Relaxed structures from a DFT study of C on O's site next to Sn on Ga's site in Ga2O3 (C2/m); at a 4-fold site of O and a 6-fold site of Ga

They can include metastable forms, forms that only their symmetry keeps from distorting, and reference structures, such as a clean host or a free molecule. Many lattices were held, and may come from another functional. Learned potentials proposed many of the starting structures, and made any amorphous part.

A supercell with the defect (1 C, 31 Ga, 47 O and 1 Sn atoms, charge -1), relaxed in r2SCAN:
80
Lattice="-7.5171 -1.5199 5.6388 -6.1283 7.5996 -0.0022 -4.7395 -7.5996 -5.6432" pbc="T T T"
O -8.833 -3.037 -5.281
Ga -6.952 -6.077 -4.582
Ga -6.968 -3.039 -4.576
O -5.035 -6.074 -4.291
O -11.158 -1.526 -4.302
Ga -10.155 -3.03 -3.962
Ga -10.177 -0.004 -4.008
O -7.287 -7.602 -3.436
O -7.311 -4.565 -3.41
O -7.366 -1.519 -3.443
O -9.75 3.131 -2.281
O -9.649 -6.078 -2.198
O -9.684 -3.048 -2.191
O -3.55 -1.501 -2.218
O -9.766 -0.067 -2.241
Ga -12.998 -3.078 -1.698
Ga -6.844 -1.495 -1.685
Ga -12.921 -0.002 -1.666
Ga -6.792 -4.558 -1.645
Ga -6.859 1.537 -1.638
O -11.952 -4.56 -1.353
O -5.849 -3.006 -1.4
O -12.002 -1.567 -1.401
O -5.808 -0.008 -1.405
O -11.915 1.519 -1.387
O -5.772 3.059 -1.432
Ga -9.981 1.566 -1.156
Ga -10.02 -7.604 -1.066
Ga -10.038 -4.569 -1.05
Ga -3.936 -3.013 -1.047
Ga -10.109 -1.551 -1.047
Ga -3.926 0.004 -1.05
O -14.301 -3.056 -0.355
O -8.175 -1.624 -0.377
O -14.27 0.001 -0.373
O -2.027 0.027 -0.351
C -8.222 1.598 -0.357
O -8.16 4.662 -0.393
O -8.141 -4.584 -0.349
O -10.217 -6.089 0.332
O -16.352 -1.51 0.335
O -4.081 -1.479 0.348
O -10.223 -3.093 0.363
O -10.362 -0.197 0.39
O -4.082 1.528 0.352
O -10.316 3.21 0.35
Ga -8.33 -3.082 1.038
Ga -14.48 -1.527 1.039
Sn -8.352 0.063 1.003
Ga -14.455 1.507 1.044
Ga -8.344 3.04 0.966
Ga -8.32 6.079 1.023
O -12.584 -4.544 1.344
O -6.444 -3.021 1.418
O -12.603 -1.565 1.387
O -12.549 1.529 1.368
O -6.395 3.056 1.449
O -6.327 -0.021 1.489
Ga -11.574 -6.056 1.605
Ga -11.56 -3.049 1.66
Ga -5.359 -1.56 1.685
Ga -11.645 -0.03 1.696
Ga -5.389 1.549 1.672
Ga -11.558 3.052 1.674
O -8.693 -4.575 2.204
O -8.685 -1.554 2.229
O -14.781 -0.004 2.174
O -8.684 4.55 2.166
O -8.829 1.567 2.354
O -11.073 -0.007 3.437
O -11.06 3.054 3.443
O -11.019 6.057 3.453
Ga -8.204 -1.528 4.004
Ga -14.334 3.027 3.976
Ga -8.21 1.52 4.052
O -7.198 -0.006 4.263
O -13.332 4.558 4.256
Ga -11.425 1.524 4.58
Ga -11.435 4.55 4.602
O -9.559 1.519 5.33

A supercell with the defect (1 C, 31 Ga, 47 O and 1 Sn atoms, charge -1), relaxed in HSE06:
80
Lattice="-7.5171 -1.5199 5.6388 -6.1283 7.5996 -0.0022 -4.7395 -7.5996 -5.6432" pbc="T T T"
O -8.83 -3.035 -5.27
Ga -6.949 -6.078 -4.582
Ga -6.967 -3.04 -4.575
O -5.029 -6.075 -4.294
O -11.152 -1.529 -4.308
Ga -10.161 -3.033 -3.963
Ga -10.183 -0.008 -4.016
O -7.259 -7.602 -3.435
O -7.287 -4.566 -3.409
O -7.34 -1.52 -3.441
O -9.772 3.131 -2.288
O -9.672 -6.077 -2.198
O -9.711 -3.047 -2.19
O -3.579 -1.503 -2.218
O -9.786 -0.069 -2.25
Ga -12.988 -3.077 -1.695
Ga -6.838 -1.497 -1.682
Ga -12.917 -0.001 -1.664
Ga -6.787 -4.559 -1.643
Ga -6.857 1.539 -1.633
O -5.855 -3.008 -1.394
O -12.007 -1.564 -1.394
O -5.817 -0.008 -1.395
O -11.916 1.519 -1.381
O -5.781 3.061 -1.421
O -11.959 -4.563 -1.349
Ga -9.979 1.565 -1.181
Ga -10.02 -7.602 -1.068
Ga -10.042 -4.569 -1.05
Ga -3.94 -3.015 -1.045
Ga -10.114 -1.549 -1.046
Ga -3.932 0.002 -1.049
O -8.142 -4.584 -0.357
O -14.302 -3.056 -0.368
O -8.177 -1.622 -0.385
O -14.272 0.003 -0.383
O -2.027 0.027 -0.363
C -8.234 1.595 -0.36
O -8.162 4.666 -0.405
O -10.213 -6.088 0.343
O -16.346 -1.51 0.345
O -10.221 -3.098 0.374
O -4.078 -1.475 0.36
O -10.357 -0.217 0.407
O -4.079 1.527 0.364
O -10.313 3.228 0.367
Ga -8.328 -3.08 1.038
Ga -14.476 -1.526 1.043
Sn -8.354 0.063 0.996
Ga -14.449 1.509 1.047
Ga -8.347 3.038 0.965
Ga -8.317 6.076 1.023
O -12.58 -4.545 1.338
O -6.44 -3.018 1.414
O -12.599 -1.565 1.385
O -12.54 1.528 1.365
O -6.387 3.054 1.441
O -6.329 -0.018 1.481
Ga -11.581 -6.056 1.599
Ga -11.567 -3.05 1.658
Ga -5.37 -1.554 1.681
Ga -11.648 -0.032 1.695
Ga -5.395 1.547 1.67
Ga -11.565 3.055 1.671
O -8.665 -4.572 2.206
O -8.659 -1.548 2.227
O -14.755 -0.002 2.176
O -8.655 4.548 2.169
O -8.808 1.556 2.357
O -11.101 -0.008 3.439
O -11.086 3.052 3.441
O -11.044 6.06 3.448
Ga -8.197 -1.524 4.004
Ga -14.327 3.032 3.979
Ga -8.209 1.519 4.054
O -7.202 -0.004 4.273
O -13.334 4.563 4.261
Ga -11.431 1.523 4.58
Ga -11.435 4.551 4.598
O -9.563 1.519 5.322

A supercell with the defect (1 C, 31 Ga, 47 O and 1 Sn atoms, charge -1), relaxed in PBEsol:
80
Lattice="-7.5171 -1.5199 5.6388 -6.1283 7.5996 -0.0022 -4.7395 -7.5996 -5.6432" pbc="T T T"
O -8.833 -3.037 -5.282
Ga -6.95 -6.077 -4.579
Ga -6.968 -3.04 -4.573
O -5.032 -6.077 -4.291
O -11.155 -1.528 -4.302
Ga -10.154 -3.031 -3.96
Ga -10.175 -0.006 -4.005
O -7.293 -7.603 -3.437
O -7.319 -4.566 -3.41
O -7.372 -1.519 -3.443
O -9.741 3.126 -2.281
O -9.64 -6.077 -2.197
O -9.678 -3.047 -2.189
O -3.546 -1.503 -2.218
O -9.755 -0.066 -2.24
Ga -12.997 -3.078 -1.7
Ga -6.843 -1.497 -1.687
Ga -12.923 -0.002 -1.668
Ga -6.793 -4.559 -1.646
Ga -6.859 1.537 -1.638
O -11.955 -4.56 -1.353
O -5.851 -3.008 -1.403
O -12.005 -1.566 -1.404
O -5.813 -0.008 -1.404
O -11.918 1.518 -1.39
O -5.775 3.059 -1.433
Ga -9.985 1.563 -1.152
Ga -10.02 -7.603 -1.07
Ga -10.039 -4.569 -1.052
Ga -3.937 -3.016 -1.051
Ga -3.929 0.002 -1.053
Ga -10.111 -1.55 -1.05
O -14.299 -3.056 -0.356
O -8.175 -1.625 -0.379
O -14.269 0.001 -0.372
O -2.026 0.026 -0.352
C -8.223 1.603 -0.355
O -8.159 4.66 -0.394
O -8.14 -4.584 -0.347
O -10.218 -6.089 0.332
O -16.352 -1.51 0.334
O -4.08 -1.482 0.346
O -10.319 3.205 0.348
O -10.224 -3.091 0.363
O -10.368 -0.19 0.383
O -4.081 1.527 0.351
Ga -8.329 -3.081 1.041
Ga -14.478 -1.527 1.041
Sn -8.351 0.065 1.004
Ga -14.453 1.508 1.049
Ga -8.343 3.041 0.969
Ga -8.318 6.078 1.025
O -12.582 -4.546 1.344
O -6.442 -3.019 1.421
O -12.6 -1.565 1.388
O -12.546 1.53 1.37
O -6.392 3.055 1.45
O -6.32 -0.019 1.491
Ga -11.575 -6.058 1.607
Ga -11.561 -3.05 1.661
Ga -5.358 -1.558 1.686
Ga -11.645 -0.03 1.697
Ga -5.385 1.551 1.673
Ga -11.559 3.054 1.675
O -8.698 -4.573 2.205
O -8.695 -1.555 2.23
O -14.784 -0.004 2.175
O -8.689 4.548 2.165
O -8.842 1.572 2.357
O -11.07 -0.008 3.438
O -11.056 3.055 3.443
O -11.011 6.058 3.453
Ga -8.203 -1.526 4.004
Ga -14.331 3.029 3.975
Ga -8.212 1.521 4.05
O -7.2 -0.004 4.26
O -13.333 4.561 4.256
Ga -11.426 1.524 4.577
Ga -11.435 4.551 4.6
O -9.559 1.519 5.332

A supercell with the defect (1 C, 31 Ga, 47 O and 1 Sn atoms, charge -1), relaxed in RPBE:
80
Lattice="-7.5171 -1.5199 5.6388 -6.1283 7.5996 -0.0022 -4.7395 -7.5996 -5.6432" pbc="T T T"
O -8.845 -3.039 -5.295
Ga -6.961 -6.077 -4.569
Ga -6.976 -3.04 -4.565
O -5.041 -6.077 -4.279
O -11.162 -1.524 -4.286
Ga -10.146 -3.027 -3.956
Ga -10.168 -0.002 -3.997
O -7.345 -7.604 -3.429
O -7.365 -4.565 -3.403
O -7.419 -1.518 -3.439
O -9.687 3.121 -2.284
O -9.595 -6.078 -2.207
O -9.624 -3.046 -2.195
O -3.495 -1.502 -2.226
O -9.699 -0.065 -2.242
Ga -13.009 -3.079 -1.705
Ga -6.851 -1.494 -1.691
Ga -12.929 -0.002 -1.669
Ga -6.796 -4.56 -1.647
Ga -6.865 1.536 -1.635
O -5.765 3.057 -1.454
O -11.948 -4.557 -1.365
O -5.842 -3.005 -1.421
O -11.996 -1.568 -1.425
O -5.804 -0.008 -1.422
O -11.909 1.516 -1.408
Ga -10.011 -7.603 -1.08
Ga -10.029 -4.569 -1.063
Ga -3.927 -3.018 -1.064
Ga -10.1 -1.549 -1.059
Ga -3.919 0.002 -1.062
Ga -9.971 1.56 -1.133
O -8.163 -1.621 -0.362
O -14.259 0 -0.357
O -8.149 4.656 -0.38
O -8.131 -4.584 -0.335
O -14.289 -3.056 -0.341
O -2.019 0.026 -0.338
C -8.204 1.602 -0.339
O -10.229 -6.089 0.319
O -10.233 -3.084 0.349
O -16.364 -1.509 0.321
O -4.091 -1.486 0.331
O -4.094 1.528 0.336
O -10.334 3.185 0.326
O -10.376 -0.165 0.362
Ga -8.337 -3.082 1.049
Ga -14.489 -1.525 1.049
Sn -8.353 0.066 1.013
Ga -8.347 3.039 0.974
Ga -8.327 6.08 1.035
Ga -14.467 1.506 1.059
O -12.588 -4.547 1.359
O -6.447 -3.021 1.436
O -12.605 -1.563 1.397
O -12.557 1.529 1.378
O -6.327 -0.024 1.506
O -6.402 3.061 1.471
Ga -11.569 -6.06 1.614
Ga -11.555 -3.05 1.663
Ga -5.347 -1.563 1.69
Ga -11.638 -0.027 1.699
Ga -5.386 1.551 1.671
Ga -11.553 3.049 1.678
O -8.748 -4.573 2.211
O -8.742 -1.552 2.234
O -14.842 -0.006 2.185
O -8.744 4.547 2.167
O -8.884 1.572 2.36
O -11.02 -0.01 3.429
O -11.012 3.058 3.438
O -10.96 6.056 3.449
Ga -8.21 -1.526 4.002
Ga -8.214 1.523 4.044
Ga -14.337 3.025 3.973
O -7.193 -0.005 4.244
O -13.329 4.56 4.242
Ga -11.414 1.523 4.569
Ga -11.43 4.552 4.595
O -9.548 1.519 5.342
